Relaxed surfaces of Ag2ZnSnS4 (I-4)

Miller indices refer to the conventional cell with roughly a = 5.8 Å, c = 10.8 Å. A slab's termination, or an adsorbate's site, needn't be the most stable one. Unless it was free, the lattice is the bulk crystal's, which may come from another functional.

A (001) slab (12 Ag, 24 S, 6 Sn and 6 Zn atoms), relaxed in r2SCAN+rVV10 with the first 20 atoms held:
48
Lattice="8.1936 0 0 0 8.1936 0 0 0 30.5734" pbc="T T F"
Zn 0 0 12.591
Ag 4.097 0 12.591
Ag 0 4.097 12.591
Zn 4.097 4.097 12.591
S 1.922 0.079 13.897
S 2.175 4.018 13.897
S 6.019 4.176 13.897
S 6.271 8.115 13.897
Sn 2.048 2.048 15.287
Ag 6.145 2.048 15.287
Ag 2.048 6.145 15.287
Sn 6.145 6.145 15.287
S 4.018 1.922 16.677
S 0.079 2.175 16.677
S 8.115 6.019 16.677
S 4.176 6.271 16.677
Ag 0 0 17.982
Zn 4.097 0 17.982
Zn 0 4.097 17.982
Ag 4.097 4.097 17.982
Ag 0 0 7.6
S 6.253 3.794 8.203
S 1.94 4.4 8.203
Zn 4.097 0 8.282
S 2.044 0.058 8.789
S 6.15 8.135 8.789
Sn 6.198 2.256 9.917
Ag 2.049 2.627 9.908
Ag 6.144 5.567 9.908
Sn 1.996 5.938 9.917
S 8.171 1.93 11.279
S 4.18 2.161 11.281
S 4.014 6.032 11.281
S 0.023 6.263 11.279
S 2.164 0.09 19.273
S 6.256 3.881 19.301
S 1.937 4.312 19.301
S 6.029 8.104 19.273
Sn 6.26 1.85 20.676
Sn 1.934 6.343 20.676
Ag 1.951 2.212 20.79
Ag 6.242 5.982 20.79
Zn 4.097 4.097 21.961
S 4.244 1.964 22.081
S 3.95 6.229 22.081
S 8.074 1.737 22.215
S 0.12 6.456 22.215
Ag 0 4.097 22.277

A (101) slab (6 Ag, 12 S, 3 Sn and 3 Zn atoms), relaxed in r2SCAN+rVV10 with the first 10 atoms held:
24
Lattice="5.7937 0 0 -2.8969 6.1201 0 0 0 28.9651" pbc="T T F"
Ag 0 5.752 11.558
S -1.415 3.774 12.304
Zn 0 2.007 12.834
S 4.49 0.187 13.462
Sn 2.897 4.381 14.11
S 1.415 2.54 14.6
Ag 2.897 0.635 15.386
S -1.593 4.904 16.073
Ag 0 3.01 16.661
S 4.379 1.031 17.407
S 1.611 0.326 7.314
S -1.278 2.772 8.184
Zn -0.256 4.781 8.386
Sn 0.059 0.945 8.964
S 1.574 5.162 9.671
Ag 3.063 3.128 10.155
S 1.296 1.512 11.012
Zn 2.906 5.39 17.89
S 1.611 3.559 18.594
Sn 2.943 1.642 19.245
S -1.381 5.82 19.68
Ag -0.267 3.58 20.157
Ag -0.138 0.816 20.918
S 3.843 2.233 21.415

A (103) slab (8 Ag, 16 S, 4 Sn and 4 Zn atoms), relaxed in r2SCAN+rVV10 with the first 12 atoms held:
32
Lattice="5.7937 0 0 -2.8969 10.227 0 0 0 26.2165" pbc="T T F"
S 4.379 4.638 11.04
Ag 0 6.725 11.381
S -1.593 8.66 11.816
Ag 2.897 0.38 12.145
S 1.415 2.423 12.414
Sn 2.897 4.263 12.908
S 1.593 6.255 13.308
Zn 2.897 8.146 13.672
S 1.482 9.941 14.094
Ag 0 1.801 14.435
S 4.2 3.736 14.871
Ag 0 5.684 15.199
S -0.628 4.904 7.55
S -1.5 8.93 7.854
Zn -0.32 7.007 8.325
S 0.833 3.635 8.416
Ag 2.886 0.224 8.892
Ag 2.976 4.8 8.896
S 1.638 7.012 9.47
Sn 2.878 9.034 9.856
S 4.671 0.936 10.25
Zn 0.158 3.032 10.547
S -1.416 7.774 15.414
Sn 0.076 9.593 16.056
S 1.616 1.348 16.321
Zn 2.848 3.227 16.818
S 1.47 5.072 17.179
Ag 2.697 7.213 17.189
Ag 5.365 1.073 17.708
S 1.283 9.122 18.027
Sn -0.764 5.435 18.259
S 4.294 3.117 18.575

A (101) slab (12 Ag, 24 S, 6 Sn and 6 Zn atoms), relaxed in r2SCAN+rVV10 with the first 22 atoms held:
48
Lattice="6.7711 0 0 -1.8137 10.4734 0 0 0 29.7108" pbc="T T F"
S 3.301 3.406 11.715
S -0.992 8.642 11.715
Ag 0.907 2.776 12.304
Ag 3.386 8.012 12.304
S -0.276 4.901 13.049
S 2.202 10.138 13.049
Zn 4.292 4.378 13.579
Zn 0 9.615 13.579
S 0.726 1.098 14.208
S 3.205 6.335 14.208
Sn 5.199 0.744 14.855
Sn 0.907 5.981 14.855
S 4.169 2.871 15.346
S -0.124 8.108 15.346
Ag 1.814 2.347 16.131
Ag 4.292 7.583 16.131
S 0.822 4.579 16.819
S 3.301 9.816 16.819
Ag 5.199 3.949 17.407
Ag 0.907 9.186 17.407
S 1.537 0.838 18.153
S 4.016 6.075 18.153
S 2.101 4.058 7.924
S 4.732 8.968 7.883
Ag 3.045 1.941 8.284
S 5.589 5.295 8.863
Zn 2.925 8.481 9.029
S 1.385 10.2 9.01
Zn 0.197 3.521 9.085
Sn -0.934 9.972 9.722
Sn 3.431 4.874 9.815
S -0.188 1.649 10.26
S 2.194 6.878 10.367
Ag 4.145 1.132 11
Ag -0.287 6.32 10.992
Zn 6.139 0.28 18.73
Zn 1.864 5.503 18.776
S 0.647 7.441 19.24
S 5.032 2.234 19.266
Sn 2.728 1.961 20.009
Sn 5.162 6.981 20.101
S 4.021 9.153 20.39
S 1.776 4.076 20.549
Ag 6.056 3.921 20.776
Ag 1.499 9.122 20.797
Ag -1.027 10.207 21.601
S 2.866 0.733 22.075
S 5.07 5.764 22.051

A (121) slab (10 Ag, 20 S, 5 Sn and 5 Zn atoms), relaxed in r2SCAN+rVV10 with the first 15 atoms held:
40
Lattice="6.7711 0 0 0.665 10.6085 0 0 0 26.7639" pbc="T T F"
S 5.779 1.626 11.163
Ag 3.386 0.791 11.376
S 4.834 5.429 11.57
Ag 2.479 4.591 12.006
S 3.87 9.013 12.239
Sn 1.572 8.391 12.636
S 2.202 2.296 13.052
Zn 6.771 1.582 13.266
S 1.487 6.217 13.682
Ag 5.864 5.382 13.895
S 7.313 10.02 14.089
Ag 4.957 9.182 14.525
S 5.684 2.995 14.758
Sn 3.386 2.373 15.155
S 4.681 6.887 15.572
S 5.537 0 6.881
S 4.653 3.671 8.021
Sn 4.466 9.88 8.174
S 4.14 7.554 8.53
Zn 2.771 2.858 8.857
S 2.096 0.708 9.089
Ag 6.352 0.022 9.227
Ag 1.963 6.853 9.433
S 1.35 4.444 9.654
Sn 5.812 3.804 10.073
S 7.122 8.391 10.537
Zn 4.934 7.558 10.746
Zn 2.46 6.251 15.838
S 3.418 0.239 16.262
Ag 1.422 10.434 16.319
S 2.146 3.972 16.489
S 1.32 7.656 17.236
Ag 6.583 3.008 17.274
Sn 5.843 6.934 17.738
Zn 5.713 10.457 17.944
Ag 3.963 4.213 17.974
S 0.167 0.821 18.515
Ag 2.54 9.472 18.699
S 5.973 4.882 18.967
S 4.865 8.693 19.108

A (110) slab (6 Ag, 12 S, 3 Sn and 3 Zn atoms), relaxed in r2SCAN+rVV10 with the first 8 atoms held:
24
Lattice="6.7711 0 0 -1.8137 6.5237 0 0 0 24.8471" pbc="T T F"
S -0.822 5.671 11.297
Ag 3.386 0 11.423
Sn -0.907 3.262 11.423
S 3.566 2.535 11.549
S 0.276 2.521 13.392
Ag 0 0 13.471
Zn 2.479 3.262 13.471
S 2.602 5.582 13.55
S 3.476 2.351 6.848
S -0.862 5.879 7.378
Ag 5.433 3.473 7.831
Sn 2.997 0.378 8.056
Ag 2.65 2.949 9.207
S 2.712 5.544 9.302
Zn 4.851 6.455 9.401
S 0.122 2.265 9.453
S 3.603 2.388 15.291
Sn 1.538 6.514 15.547
S -0.717 5.646 15.57
Ag -0.701 3.028 15.862
Zn 6.58 0.329 17.052
Ag 2.08 3.386 17.059
S 2.75 5.79 17.454
S 0.185 2.245 18.016

A (125) slab (14 Ag, 28 S, 7 Sn and 7 Zn atoms), relaxed in r2SCAN+rVV10 with the first 21 atoms held:
56
Lattice="10.6293 0 0 2.7343 10.2716 0 0 0 26.1037" pbc="T T F"
Zn 2.311 3.41 10.929
S 10.827 2.458 11.108
Ag 4.467 6.702 11.344
S 2.171 5.634 11.592
Ag 6.624 9.993 11.758
S 4.255 9.134 12.058
Sn 6.046 3.013 12.172
S 3.775 2.204 12.274
Zn 8.203 6.305 12.587
S 6.09 5.353 12.766
Ag 10.36 9.597 13.001
S 8.063 8.529 13.249
Ag 9.782 2.617 13.416
S 7.413 1.758 13.716
Sn 11.939 5.908 13.83
S 9.667 5.099 13.931
Zn 3.466 9.2 14.244
S 11.982 8.248 14.423
Ag 2.888 2.22 14.659
S 0.592 1.153 14.907
Ag 5.045 5.512 15.073
S 12.244 6.868 7.544
Sn 11.474 4.565 7.993
S 3.493 10.034 8.242
Sn 7.834 7.446 8.322
Zn 3.565 7.725 8.265
S 2.933 3.352 8.692
Ag 2.955 0.849 8.763
S 5.442 6.752 8.961
Ag 5.161 4.34 9.109
S 7.64 9.774 9.387
Zn 6.841 0.468 9.869
S 6.966 2.749 9.914
Ag 9.3 3.988 9.924
Ag 11.311 6.911 9.886
S 8.892 6.356 10.368
Sn 0.114 0.103 10.527
S 11.244 9.424 10.626
S 2.728 4.613 15.207
S 4.935 7.978 15.628
Sn 7.312 8.68 15.565
S 4.598 0.809 15.913
Zn 6.69 1.846 16.029
Ag 9.499 5.468 16.487
S 5.904 3.936 16.856
Ag 11.004 8.26 16.914
Sn 10.392 1.507 17.174
S 8.169 0.612 17.289
S 8.541 7.596 17.254
Zn 2.23 4.629 17.483
Ag 3.523 8.366 17.677
Ag 3.179 1.499 17.813
S 10.694 3.781 17.871
S 4.344 3.6 18.186
S 1.909 6.758 18.179
S 1.314 0.261 18.573

A (125) slab (14 Ag, 28 S, 7 Sn and 7 Zn atoms), relaxed in r2SCAN+rVV10 with the first 21 atoms held:
56
Lattice="10.6293 0 0 2.7343 10.2716 0 0 0 26.1037" pbc="T T F"
Zn 2.311 3.41 10.929
S 10.827 2.458 11.108
Ag 4.467 6.702 11.344
S 2.171 5.634 11.592
Ag 6.624 9.993 11.758
S 4.255 9.134 12.058
Sn 6.046 3.013 12.172
S 3.775 2.204 12.274
Zn 8.203 6.305 12.587
S 6.09 5.353 12.766
Ag 10.36 9.597 13.001
S 8.063 8.529 13.249
Ag 9.782 2.617 13.416
S 7.413 1.758 13.716
Sn 11.939 5.908 13.83
S 9.667 5.099 13.931
Zn 3.466 9.2 14.244
S 11.982 8.248 14.423
Ag 2.888 2.22 14.659
S 0.592 1.153 14.907
Ag 5.045 5.512 15.073
S 12.242 6.869 7.545
Sn 11.471 4.566 7.993
S 3.493 10.034 8.241
Sn 7.834 7.443 8.323
Zn 3.564 7.724 8.266
S 2.929 3.351 8.692
Ag 2.956 0.848 8.762
S 5.44 6.749 8.96
Ag 5.16 4.337 9.106
S 7.64 9.773 9.385
Zn 6.842 0.466 9.869
S 6.965 2.746 9.914
Ag 9.297 3.984 9.924
Ag 11.311 6.911 9.887
S 8.893 6.352 10.368
Sn 0.117 0.102 10.526
S 11.245 9.424 10.629
S 2.726 4.614 15.21
S 4.936 7.975 15.618
Sn 7.295 8.672 15.555
S 4.571 0.795 15.921
Zn 6.646 1.854 16.01
Ag 9.565 5.505 16.507
S 5.847 3.931 16.875
Ag 10.997 8.374 16.903
Sn 10.382 1.491 17.174
S 8.55 7.608 17.248
S 8.128 0.652 17.293
Zn 2.21 4.68 17.479
Ag 3.415 8.316 17.642
Ag 3.119 1.446 17.818
S 10.689 3.767 17.871
S 4.273 3.58 18.178
S 12.357 6.763 18.22
S 1.233 0.221 18.602

A (215) slab (14 Ag, 28 S, 7 Sn and 7 Zn atoms), relaxed in r2SCAN+rVV10 with the first 21 atoms held:
56
Lattice="10.6293 0 0 -2.7343 10.2716 0 0 0 25.7404" pbc="T T F"
S 2.174 7.36 10.935
Zn 0 8.17 11.082
S 4.55 4.038 11.299
Ag 2.157 4.878 11.496
S 6.621 0.586 11.578
Ag 4.313 1.587 11.91
S 5.91 7.53 12.172
Sn 3.736 8.567 12.325
S 8.067 4.465 12.592
Zn 5.892 5.275 12.739
S -0.187 1.143 12.956
Ag 8.049 1.983 13.154
S -0.85 7.962 13.236
Ag 7.471 8.963 13.568
S 1.173 4.635 13.83
Sn -1.001 5.672 13.982
S 3.33 1.57 14.25
Zn 1.155 2.38 14.397
S 2.971 8.52 14.614
Ag 0.578 9.36 14.811
S 5.042 5.067 14.893
S 1.477 5.855 7.392
Sn -1.018 5.886 7.554
S 3.796 2.781 7.72
S 3.557 9.796 7.877
S 5.304 6.419 8.121
Zn 1.981 3.906 8.365
Ag 3.011 7.516 8.411
Ag 4.3 0.496 8.692
S 7.475 3.092 8.777
Sn 5.339 4.177 8.985
S 6.905 10.26 9.149
Zn 7.461 0.792 9.369
S -1.464 7.099 9.669
Ag 6.686 7.745 9.716
S 0.567 3.472 10.065
Ag 8.862 4.666 10.153
S 2.709 0.169 10.55
Sn 0.47 1.113 10.631
Ag 2.609 6.044 15.345
S 7.047 1.589 15.507
Sn 4.939 2.759 15.666
Ag 6.695 6.626 15.87
S 6.474 9.056 15.916
Zn 4.251 9.542 16.207
Ag 8.641 3.273 16.256
S 9.058 5.748 16.355
S 0.225 2.15 16.536
Zn 0.128 7.199 17.068
S -0.55 9.328 17.105
Ag 2.263 2.758 17.525
S 2.258 6.859 17.738
Sn 7.776 10.177 17.755
Ag 4.18 0.353 17.853
S 4.558 2.808 18.043
S 3.11 8.764 18.107

A (123) slab (10 Ag, 20 S, 5 Sn and 5 Zn atoms), relaxed in r2SCAN+rVV10 with the first 15 atoms held:
40
Lattice="6.7711 0 0 -2.4787 12.7158 0 0 0 24.7478" pbc="T T F"
S 2.901 3.962 10.498
Ag 2.721 12.409 10.878
S 6.23 1.991 11.242
Zn -0.665 10.43 11.404
S 0.327 12.506 11.735
Sn 2.721 8.45 11.929
S 3.904 10.543 12.14
Ag -0.665 6.47 12.454
S 0.422 8.758 12.599
Ag 2.721 4.49 12.98
S 3.751 6.788 13.344
Zn 6.106 2.51 13.505
S 0.327 4.587 13.837
Sn 2.721 0.53 14.031
S 3.904 2.624 14.241
Sn -1.468 11.601 7.291
S 5.312 3.004 7.49
S 2.002 1.094 7.793
Zn 4.226 1.051 7.799
S 3.038 11.995 8.363
Ag 1.743 10.05 8.863
S -0.674 10.016 9.132
Ag 5.194 7.783 9.376
S 2.705 7.798 9.56
Sn 5.211 3.604 9.743
Zn 1.8 5.754 9.839
S -0.43 5.745 9.986
Ag 1.777 1.595 10.222
Ag 3.236 11.163 14.465
S 0.354 0.722 14.614
Ag -0.077 9.406 15.077
Zn 3.576 7.577 15.61
S 1.116 11.644 15.567
S 4.462 9.624 15.92
Sn 0.137 5.58 16.106
Ag 3.192 3.926 16.222
S 1.302 7.679 16.211
Ag 0.753 2.233 16.391
S 4.627 5.888 16.799
S 1.19 4.123 17.714

A (123) slab (10 Ag, 20 S, 5 Sn and 5 Zn atoms), relaxed in r2SCAN+rVV10 with the first 15 atoms held:
40
Lattice="6.7711 0 0 -2.4787 12.7158 0 0 0 24.7478" pbc="T T F"
S 2.901 3.962 10.498
Ag 2.721 12.409 10.878
S 6.23 1.991 11.242
Zn -0.665 10.43 11.404
S 0.327 12.506 11.735
Sn 2.721 8.45 11.929
S 3.904 10.543 12.14
Ag -0.665 6.47 12.454
S 0.422 8.758 12.599
Ag 2.721 4.49 12.98
S 3.751 6.788 13.344
Zn 6.106 2.51 13.505
S 0.327 4.587 13.837
Sn 2.721 0.53 14.031
S 3.904 2.624 14.241
Sn -1.467 11.61 7.283
S 5.315 3.006 7.491
S 1.998 1.106 7.795
Zn 4.223 1.055 7.797
S 3.032 11.995 8.35
Ag 1.746 10.047 8.865
S -0.673 10.029 9.129
Ag 5.202 7.795 9.373
S 2.71 7.797 9.561
Sn 5.213 3.607 9.745
Zn 1.8 5.755 9.838
S -0.43 5.75 9.984
Ag 1.78 1.59 10.225
S 0.351 0.715 14.611
Ag 3.321 11.128 14.552
Ag 0.004 9.433 15.102
Zn 3.612 7.546 15.619
S 1.145 11.66 15.559
S 4.536 9.57 15.967
Sn 0.166 5.566 16.114
Ag 3.209 3.902 16.239
S 1.341 7.658 16.229
Ag 0.763 2.218 16.392
S 4.656 5.852 16.81
S 1.209 4.1 17.723

A (213) slab (10 Ag, 20 S, 5 Sn and 5 Zn atoms), relaxed in r2SCAN+rVV10 with the first 16 atoms held:
40
Lattice="6.7711 0 0 2.4787 12.7158 0 0 0 25.0791" pbc="T T F"
Sn 7.678 9.063 10.523
S 0.822 0.647 10.782
Ag 4.292 11.042 11.048
S 4.016 2.553 11.404
Ag 5.199 0.306 11.574
S 7.498 4.331 11.89
Zn 1.814 2.286 12.099
S 4.169 6.411 12.22
Sn 5.199 4.266 12.625
S 7.593 8.566 12.884
Ag 1.814 6.246 13.15
S 4.016 10.472 13.505
Ag 5.199 8.226 13.675
S 7.498 12.25 13.991
Zn 8.585 10.206 14.201
S 1.69 1.615 14.322
S 8.782 12.409 7.227
S 2.952 1.468 7.673
S 6.332 3.535 8.244
Zn 6.851 12.539 8.317
Sn 0.651 1.362 8.462
S 3.335 5.825 8.497
Ag 3.854 3.522 8.767
Ag 1.155 5.163 9.107
S 6.563 7.334 9.266
S 3.194 9.182 9.771
Zn 4.348 7.155 10.008
S 6.579 11.213 10.165
Ag 6.03 1.601 14.748
Sn 5.205 12.185 14.777
S 5.044 3.841 15.041
Ag 2.532 3.772 15.144
S 1.427 5.848 15.669
Zn 5.987 5.807 15.757
S 4.704 7.558 16.173
S 8.258 9.497 16.412
Ag 5.778 9.659 16.802
Ag 3.195 10.959 17.073
S 5.256 12.095 17.18
Sn 2.472 7.366 17.422

A (213) slab (10 Ag, 20 S, 5 Sn and 5 Zn atoms), relaxed in r2SCAN+rVV10 with the first 16 atoms held:
40
Lattice="6.7711 0 0 2.4787 12.7158 0 0 0 25.0791" pbc="T T F"
Sn 7.678 9.063 10.523
S 0.822 0.647 10.782
Ag 4.292 11.042 11.048
S 4.016 2.553 11.404
Ag 5.199 0.306 11.574
S 7.498 4.331 11.89
Zn 1.814 2.286 12.099
S 4.169 6.411 12.22
Sn 5.199 4.266 12.625
S 7.593 8.566 12.884
Ag 1.814 6.246 13.15
S 4.016 10.472 13.505
Ag 5.199 8.226 13.675
S 7.498 12.25 13.991
Zn 8.585 10.206 14.201
S 1.69 1.615 14.322
S 8.88 12.308 7.261
S 3.038 1.423 7.652
S 6.459 3.488 8.163
Zn 6.925 12.495 8.296
Sn 0.737 1.319 8.434
S 3.34 5.679 8.544
Ag 4.042 3.409 8.818
Ag 1.132 5.151 9.274
S 6.55 7.335 9.292
S 3.193 9.177 9.779
Zn 4.312 7.137 9.965
S 6.585 11.216 10.169
Ag 6.031 1.597 14.751
Sn 5.205 12.183 14.776
S 5.044 3.836 15.042
Ag 2.532 3.775 15.14
S 1.42 5.847 15.665
Zn 5.979 5.806 15.754
S 4.697 7.559 16.17
S 8.254 9.501 16.416
Ag 5.773 9.659 16.798
Ag 3.192 10.962 17.074
S 5.255 12.097 17.179
Sn 2.466 7.366 17.414

A (231) slab (28 Ag, 56 S, 14 Sn and 14 Zn atoms), relaxed in r2SCAN+rVV10 with the first 42 atoms held:
112
Lattice="13.5422 0 0 -1.1486 16.8159 0 0 0 25.5254" pbc="T T F"
Zn 0.665 11.487 10.776
Zn 7.436 11.487 10.776
S 5.684 2.172 10.874
S 12.455 2.172 10.874
Sn 3.386 1.497 11.173
Sn 10.157 1.497 11.173
S 0.541 9.217 11.265
S 7.313 9.217 11.265
Ag 4.957 8.323 11.571
Ag 11.729 8.323 11.571
S 2.152 16.007 11.883
S 8.923 16.007 11.883
Ag -0.242 15.149 11.968
Ag 6.529 15.149 11.968
S 4.681 5.897 12.261
S 11.452 5.897 12.261
Zn 2.479 5.16 12.365
Zn 9.25 5.16 12.365
S -0.422 12.66 12.463
S 6.349 12.66 12.463
Sn 4.051 11.986 12.763
Sn 10.822 11.986 12.763
S 2.355 2.89 12.854
S 9.126 2.89 12.854
Ag 0 1.996 13.16
Ag 6.771 1.996 13.16
S 3.966 9.68 13.472
S 10.737 9.68 13.472
Ag 1.572 8.822 13.557
Ag 8.343 8.822 13.557
S 5.346 16.386 13.851
S 12.117 16.386 13.851
Zn 3.144 15.648 13.955
Zn 9.915 15.648 13.955
S 1.392 6.333 14.053
S 8.163 6.333 14.053
Sn 5.864 5.659 14.352
Sn 12.635 5.659 14.352
S 3.02 13.379 14.443
S 9.791 13.379 14.443
Ag 0.665 12.485 14.749
Ag 7.436 12.485 14.749
S 2.063 14.584 7.299
S 8.71 15.045 7.437
S 0.269 8.141 7.547
S 7.062 8.145 7.55
S 4.95 4.684 7.678
S 11.699 4.678 7.705
Ag 1.818 16.797 8.042
Zn 5.32 6.813 8.052
Zn 12.064 6.8 8.066
S -0.2 11.649 8.593
S 6.6 11.769 8.599
Sn 0.2 13.963 8.62
Sn 6.958 14.107 8.561
Ag 9.664 4.433 8.931
Ag 2.963 4.787 8.922
S 9.029 1.699 9.079
S 2.121 1.894 9.109
S 10.634 8.334 9.202
S 3.871 8.351 9.195
Ag 4.478 10.717 9.366
Ag 11.167 10.71 9.421
Sn 1.519 7.836 9.515
Sn 8.292 7.808 9.524
S 12.085 15.406 9.605
S 5.276 15.456 9.657
Zn 0.239 0.776 9.758
Zn 7.108 0.809 9.767
Ag 2.795 14.644 9.816
Ag 9.525 14.717 9.764
Ag 5.631 4.728 10.102
Ag 12.336 4.749 10.114
S 8.072 5.539 10.397
S 1.277 5.566 10.409
S 2.887 12.223 10.64
S 9.653 12.28 10.659
S 12.529 3.341 15.053
S 5.76 3.355 15.068
S 3.002 0.145 15.328
S 9.766 0.134 15.342
Ag 9.976 2.841 15.309
Ag 3.192 2.862 15.306
S 0.469 10.097 15.421
Zn 11.878 9.225 15.521
Zn 5.022 9.291 15.549
S 7.217 10.077 15.477
S 4.666 7.001 15.973
Sn -0.298 16.032 16.005
Sn 6.462 16.028 16.008
S 11.664 7.008 16.082
Ag 11.386 12.652 16.239
Ag 4.563 12.595 16.29
Ag 9.174 6.367 16.502
Zn 0.603 2.889 16.645
Zn 7.412 2.902 16.623
Ag 2.037 6.329 16.595
S -0.108 13.825 16.83
S 6.613 13.813 16.819
Ag 11.437 0.649 16.913
Ag 4.666 0.703 16.899
Sn 8.86 9.137 16.965
Sn 1.905 9.168 17.103
S 2.367 3.961 17.318
S 9.158 4.004 17.305
S 3.965 10.375 17.303
S 10.828 10.416 17.251
Ag 6.44 7 17.534
S 0.128 0.836 17.664
S 6.907 0.863 17.651
S 1.296 7.575 18.609
S 8.379 7.63 18.714
